Relaxed structures: amorphous Si52Sc23Al15La10 oxynitride with 21% N

A learned potential made each cell by melting and quenching, and set its density. DFT then relaxed only the atoms.

A cell of the glass (Al4La3N10O38Sc7Si16), relaxed in r2SCAN:
78
Lattice="10.0389 0 0 0 10.0389 0 0 0 10.0389" pbc="T T T"
O 8.463 0.272 0.037
O 5.557 2.403 0.316
Sc 5.098 7.43 0.299
N 9.076 7.615 0.336
O 1.823 6.734 0.523
O 6.644 8.642 0.636
O 4.21 9.35 0.578
O 0.211 2.803 0.666
Si 2.755 0.003 0.823
N 2.928 1.727 0.929
Al 9.047 1.474 1.222
O 9.473 5.194 1.218
O 6.837 5.863 1.199
Si 8.383 6.439 1.408
O 4.111 6.404 1.782
La 5.97 0.496 1.901
Si 2.51 6.195 1.932
Al 1.624 2.562 2.019
O 1.926 4.664 2.112
N 7.658 1.987 2.32
O 2.333 9.491 2.293
O 0.361 1.165 2.418
N 8.573 6.622 3.114
O 1.832 7.112 3.146
O 8.923 9.319 3.063
Sc 0.223 5.281 3.29
O 9.369 3.677 3.587
O 2.151 2.494 3.71
La 5.769 6.083 3.709
O 6.564 8.37 3.678
Si 2.287 8.682 3.674
Si 9.959 0.316 3.785
Si 8.086 2.694 3.796
Si 8.166 8.093 3.823
O 3.798 8.595 4.253
O 3.785 5.454 4.423
N 1.123 9.478 4.693
N 8.933 1.373 4.762
N 6.913 3.53 4.792
O 1.158 5.127 5.147
Si 2.488 2.171 5.203
O 8.563 8.098 5.424
O 3.597 1.027 5.489
Si 2.757 5.048 5.562
Al 4.512 9.291 5.72
O 3.201 3.467 5.955
O 5.886 0.31 6.243
O 1.197 1.897 6.225
Si 9.579 1.921 6.237
Si 7.338 3.969 6.357
N 5.303 7.48 6.514
Sc 7.742 9.578 6.525
O 8.899 3.358 6.679
O 7.484 5.662 6.671
Sc 4.934 2.087 6.75
La 9.921 6.171 6.875
O 3.153 8.811 6.868
Sc 1.293 9.636 6.917
N 2.755 5.977 6.973
O 9.378 0.622 7.22
Si 3.768 7.314 7.274
O 6.27 3.47 7.492
Si 6.579 6.93 7.527
O 0.695 7.989 7.967
N 7.557 8.257 8.098
O 3.936 1.738 8.359
O 6.025 6.106 8.812
O 0.628 4.821 8.869
O 3.715 7.222 8.899
Sc 2.597 5.445 9.011
O 8.222 3.89 9.4
O 3.852 4.078 9.618
Sc 6.333 4.226 9.649
Si 7.978 8.762 9.737
Si 3.997 2.438 9.829
Al 0.767 8.001 9.8
O 1.579 9.559 9.851
Si 9.672 4.168 9.993

A cell of the glass (Al5La3N11O40Sc7Si17), relaxed in r2SCAN:
83
Lattice="10.2315 0 0 0 10.2315 0 0 0 10.2315" pbc="T T T"
O 3.241 8.283 0.051
O 3.972 1.106 0.196
N 5.027 3.456 0.17
O 9.451 1.748 0.338
Si 5.708 5.017 0.392
O 9.409 6.694 0.361
O 8.489 9.203 0.677
La 5.629 9.277 0.746
Sc 0.555 3.156 0.873
Sc 2.512 10.055 0.901
Al 9.813 0.144 0.979
Sc 1.266 6.849 1.035
O 6.326 1.242 1.169
Si 4.953 2.11 1.192
Al 8.499 7.623 1.58
O 1.198 5.009 1.675
O 0.834 9.153 1.702
O 1.921 1.882 1.929
O 5.764 5.324 2.019
O 6.818 7.642 2.135
O 3.891 9.594 2.401
O 9.373 0.578 2.697
N 4.472 2.279 2.846
O 9.65 3.33 2.767
Si 6.088 6.472 3.134
O 9.423 7.092 3.058
Si 2.731 2.285 3.337
O 1.955 7.152 3.254
Si 8.962 1.995 3.403
Sc 0.75 4.871 3.537
O 7.346 2.141 3.628
Si 5.753 2.09 4.027
N 4.752 6.868 4.045
La 0.821 9.438 3.995
Al 3.975 10.005 4.123
O 2.583 0.89 4.235
N 2.118 3.58 4.255
N 7.193 6.318 4.446
Si 3.137 7.096 4.404
Si 8.755 6.792 4.539
O 5.424 0.624 4.766
O 9.79 1.702 4.814
O 5.515 3.277 5.088
N 3.199 8.669 5.216
O 9.67 5.596 5.317
O 9.105 8.29 5.279
O 2.594 6.024 5.498
Al 2.44 4.35 5.894
Sc 5.801 6.811 5.94
O 8.106 0.549 6.29
Si 9.301 1.779 6.366
O 6.809 8.591 6.536
Si 8.333 9.12 6.502
Si 5.304 3.633 6.659
Si 9.523 4.761 6.845
N 8.802 3.265 6.889
O 5.804 5.139 6.905
Si 3.172 8.893 6.927
O 3.638 3.664 6.965
Sc 5.908 0.427 7.071
O 0.992 4.603 7.18
O 0.271 1.095 7.257
O 1.618 9.074 7.35
O 4.007 10.199 7.379
N 5.74 2.369 7.696
O 3.837 7.587 7.749
O 8.891 5.886 7.851
N 9.261 9.056 7.91
Si 0.469 9.928 8.111
Sc 3.91 2.531 8.853
Si 1.306 4.668 8.892
O 6.719 10.144 8.92
Al 8.007 8.986 9.179
Si 3.461 6.977 9.269
O 7.338 7.413 9.34
La 7.577 2.645 9.393
O 2.119 3.338 9.367
N 2.003 6.139 9.376
Si 8.305 6.073 9.417
O 10.086 4.34 9.55
O 0.857 10.174 9.67
O 4.759 6.19 9.895
N 7.286 4.893 10.017

A cell of the glass (Al4La3N10O38Sc7Si16), relaxed in r2SCAN:
78
Lattice="10.0389 0 0 0 10.0389 0 0 0 10.0389" pbc="T T T"
O 0.056 0.759 0
O 7.248 6.483 0.066
O 2.145 8.43 0.354
O 4.671 7.135 0.476
Si 3.962 4.202 0.955
O 4.498 9.974 0.991
N 0.767 6.193 1.061
Si 5.962 6.451 1.123
Al 3.712 8.382 1.126
O 3.819 2.575 1.177
N 5.577 4.755 1.344
Sc 8.694 6.501 1.547
Sc 6.982 0.337 1.559
O 6.748 2.257 1.783
O 1.159 3.449 1.762
O 8.215 4.621 2.092
O 3.1 5.064 2.07
Si 6.771 3.82 2.153
Si 1.473 5.109 2.189
La 0.683 9.1 2.325
N 6.763 7.292 2.362
O 8.621 0.101 2.609
O 1.845 1.12 2.596
O 3.109 8.248 2.839
Sc 4.022 0.889 2.852
Si 1.144 2.487 3.147
O 5.857 9.75 3.16
O 9.411 7.401 3.289
O 9.61 2.432 3.539
Si 6.391 8.291 3.65
N 0.918 5.05 3.81
O 6.659 3.853 3.851
Al 8.719 1.005 4.132
O 4.74 2.103 4.181
Sc 8.874 4.4 4.25
O 1.998 2.831 4.538
O 5.101 7.685 4.51
Si 3.521 8.259 4.471
O 3.449 9.869 4.679
Si 8.811 7.341 4.83
O 7.597 8.506 4.769
Si 6.108 2.634 4.863
O 7.318 1.572 4.955
O 9.984 0.261 5.07
O 7.987 5.972 5.069
Si 1.407 4.256 5.273
N 2.885 7.274 5.674
N 9.961 4.021 6.02
N 10.02 7.748 5.959
La 4.996 5.85 6.158
N 5.6 3.23 6.344
La 3.458 1.443 6.383
Si 10.017 9.421 6.43
O 2.555 4.508 6.497
Si 1.586 7.602 6.719
O 1.531 9.281 7.049
O 6.507 7.529 7.465
Si 9.364 4.175 7.58
N 8.902 9.82 7.612
Sc 6.766 9.447 7.723
O 5.002 0.311 7.754
O 8.075 3.185 7.789
Si 6.441 3.41 7.819
O 6.15 5.021 8.053
O 8.89 5.641 8.052
Al 2.086 4.898 8.249
N 1.637 6.709 8.238
Al 7.331 6.278 8.375
O 0.644 3.805 8.601
O 2.69 1.708 8.667
O 5.853 2.585 9.048
Si 9.156 9.709 9.265
Sc 4.45 1.339 9.523
O 3.222 4.47 9.534
O 7.556 9.716 9.741
Si 1.131 7.271 9.794
Sc 1.329 2.318 9.892
O 9.721 8.204 9.881

A cell of the glass (Al5La3N10O39Sc8Si15), relaxed in r2SCAN:
80
Lattice="10.087 0 0 0 10.087 0 0 0 10.087" pbc="T T T"
Si 1.297 5.945 0.406
N 3.92 1.561 0.495
Si 4.552 3.176 0.612
N 2.325 7.189 0.786
Al 9.794 3.557 0.968
O 6.185 3.219 1.065
O 6.859 7.692 1.214
Si 1.987 8.792 1.172
La 4.595 6.566 1.286
O 10.007 1.916 1.525
O 1.001 4.782 1.568
O 3.743 4.063 1.688
O 0.464 8.986 1.657
Si 3.483 0.947 2.055
N 8.525 4.305 2.075
N 3.259 9.374 2.252
Si 6.959 3.826 2.414
O 6.794 9.948 2.638
O 2.218 1.804 2.699
Si 6.953 8.271 2.795
O 4.694 1.505 2.973
Si 0.548 1.726 2.98
O 6.059 5.022 3.048
Sc 2.574 3.965 3.331
O 3.29 6.164 3.261
Al 9.994 8.823 3.307
Si 6.126 1.022 3.545
Al 9.676 4.695 3.533
O 6.931 2.5 3.594
N 8.419 7.888 3.554
N 5.595 7.619 3.698
O 0.514 3.177 3.771
N 10.04 0.497 3.972
O 1.331 8.038 4.034
Al 4.995 5.849 4.318
Si 2.165 6.73 4.338
Sc 4.039 8.98 4.303
O 1.152 5.446 4.452
O 4.114 4.304 4.631
O 8.501 4.945 4.83
O 5.664 0.299 4.933
Sc 7.747 6.892 5.205
O 2.971 2.151 5.518
O 3.292 7.201 5.474
Si 9.612 0.652 5.598
Sc 7.412 3.404 5.605
O 8.213 1.479 5.97
O 6.021 5.702 5.969
Al 4.044 3.384 6.095
O 9.226 9.203 6.131
O 2.961 9.746 6.127
Si 2.295 1.125 6.561
N 0.613 1.294 6.732
O 5.69 2.987 6.725
O 9.043 6.76 6.804
O 6.369 7.981 6.911
O 2.957 4.361 7.098
La 6.302 0.205 7.238
O 8.348 3.746 7.331
Sc 3.058 8.155 7.447
Si 9.633 8.189 7.351
La 0.339 4.978 7.451
Si 5.849 6.54 7.451
O 1.114 7.836 7.575
O 2.9 1.509 8.056
N 4.284 6.533 8.14
Sc 9.184 1.987 8.155
Si 3.552 5.018 8.458
Sc 6.622 3.602 8.584
O 6.884 5.934 8.624
O 8.761 8.651 8.648
O 4.383 9.573 8.583
O 7.295 1.725 8.739
O 2.097 5.175 9.246
Si 3.376 0.569 9.292
O 9.906 3.397 9.309
N 4.657 4.036 9.259
O 9.918 6.218 9.786
Sc 8.149 7.159 9.803
O 2.155 9.749 9.885

A cell of the glass (Al5La3N11O40Sc7Si17), relaxed in r2SCAN:
83
Lattice="10.2315 0 0 0 10.2315 0 0 0 10.2315" pbc="T T T"
Si 7.01 0.262 0.028
La 3.322 8.482 0.059
O 1.169 9.861 0.133
N 6.76 1.956 0.188
O 1.999 4.859 0.223
Sc 8.124 5.796 0.191
Sc 1.908 1.537 0.326
N 9.35 8.306 0.984
O 8.166 4.026 1.194
O 0.117 1.935 1.299
O 1.654 7.195 1.332
O 3.969 6.223 1.394
Si 2.434 5.778 1.512
N 6.746 9.614 1.512
O 7.175 6.889 1.755
Si 7.906 8.381 1.921
O 2.438 2.3 2.249
Sc 6.989 2.713 2.267
Al 0.421 7.968 2.339
N 3.983 9.318 2.375
O 5.36 1.414 2.622
Sc 5.508 5.91 2.631
O 5.505 3.942 2.69
Si 5.489 10.022 2.696
Al 0.751 2.377 2.874
O 2.003 5.085 2.913
O 10.051 6.517 3.3
Sc 4.095 2.663 3.494
N 8.498 8.684 3.515
O 1.493 8.824 3.464
O 7.987 1.263 3.566
N 9.928 3.684 3.609
Si 2.986 9.363 3.735
Si 0.568 5.074 3.791
N 6.083 9.707 4.339
Si 7.812 10.038 4.337
O 0.59 1.392 4.399
O 4.968 6.277 4.407
O 2.971 0.662 4.483
Al 8.982 7.263 4.571
Sc 9.007 2.385 5.01
O 7.759 6.148 5.083
O 3.696 8.578 5.052
O 4.686 3.045 5.335
O 0.951 5.379 5.321
Si 1.7 0.956 5.511
O 7.332 3.192 5.722
Al 6.11 6.339 5.689
Si 5.147 9.166 5.692
O 8.593 0.001 5.773
O 9.832 7.62 6.054
O 1.205 9.904 6.33
Si 5.853 3.333 6.401
La 2.324 6.773 6.378
O 2.002 2.191 6.569
N 5.961 7.981 6.606
Al 9.834 9.254 6.693
O 4.617 0.065 6.762
O 9.763 2.975 6.806
N 6.045 5.011 7.011
La 8.714 5.182 7.088
Si 0.954 2.975 7.55
O 3.554 5.365 7.662
N 5.672 2.298 7.873
O 1.193 4.576 7.872
Si 4.976 0.713 8.216
Si 4.987 5.46 8.313
Si 6.298 8.034 8.296
O 9.763 9.047 8.407
O 1.805 7.017 8.773
O 7.534 7.074 8.775
O 7.858 3.809 8.866
O 5.032 7.072 8.927
N 6.146 9.714 8.935
O 0.776 2.326 9.037
Si 6.386 3.12 9.204
Si 1.213 5.573 9.199
O 3.723 0.687 9.297
O 9.855 5.579 9.531
O 5.466 4.471 9.578
O 8.679 0.376 10.041
Si 9.856 9.382 9.959
Sc 9.058 2.597 10.185

A cell of the glass (Al4La3N10O38Sc7Si16), relaxed in r2SCAN:
78
Lattice="10.0389 0 0 0 10.0389 0 0 0 10.0389" pbc="T T T"
O 6.465 1.04 0.141
Al 0.064 1.64 0.12
Si 1.296 5.555 0.124
O 3.167 8.95 0.201
O 4.612 6.138 0.27
Sc 3.19 3.384 0.548
O 5.269 3.476 0.584
O 9.863 4.908 0.575
Sc 9.954 8.832 0.564
Sc 6.245 5.363 0.919
Si 6.384 2.384 1.089
Al 6.195 9.611 1.128
O 1.263 2.451 1.172
O 9.235 0.695 1.316
N 7.786 3.342 1.274
O 2.093 5.305 1.502
Si 3.289 9.173 1.886
O 2.032 0.093 2.233
O 9.57 7.687 2.159
O 4.771 9.685 2.192
O 7.271 6.389 2.298
Si 1.911 1.725 2.514
O 7.262 9.033 2.464
N 3.387 2.46 2.591
N 6.214 1.821 2.704
O 3.138 7.84 2.788
Sc 8.426 1.982 2.89
Si 8.094 7.653 2.863
La 0.339 5.465 3.085
Si 4.801 2.457 3.522
O 0.75 1.859 3.687
O 5.1 4.025 3.897
Sc 6.135 0.036 4.121
N 8.923 3.66 4.186
Si 2.957 7.501 4.374
O 8.039 0.751 4.599
N 8.576 7.327 4.562
N 1.369 7.075 4.667
O 3.85 6.192 4.82
O 4.859 1.522 4.891
Si 0.284 2.939 4.883
O 6.125 8.285 4.941
O 1.422 4.074 5.014
Si 4.967 5.021 5.173
Si 0.028 7.804 5.408
O 3.463 8.708 5.363
N 6.543 5.57 5.456
Si 7.105 7.165 5.531
Al 7.876 4.326 5.586
O 0.033 9.419 5.57
Si 9.022 0.572 5.919
N 9.887 2.036 6.277
O 4.271 4.241 6.436
O 7.36 3.025 6.802
La 2.058 5.463 6.757
O 9.214 4.602 6.928
O 0.124 7.125 6.891
Si 3.893 8.893 6.922
O 7.444 7.474 7.124
O 8.12 0.341 7.225
O 5.248 9.763 7.17
La 5.031 2.165 7.366
Si 8.943 3.001 7.386
O 2.698 9.739 7.63
O 3.949 7.494 7.778
Sc 7.018 9.133 8.208
Sc 8.922 6.679 8.377
N 9.234 2.805 9.022
O 2.052 4.668 9.036
Si 2.602 0.361 9.11
N 3.428 1.784 9.231
O 7.663 5.216 9.378
O 8.517 8.36 9.389
O 1.012 0.287 9.487
Al 4.365 7.615 9.508
O 0.821 7.015 9.632
O 5.82 8.544 9.822
Si 8.607 4.031 10.034
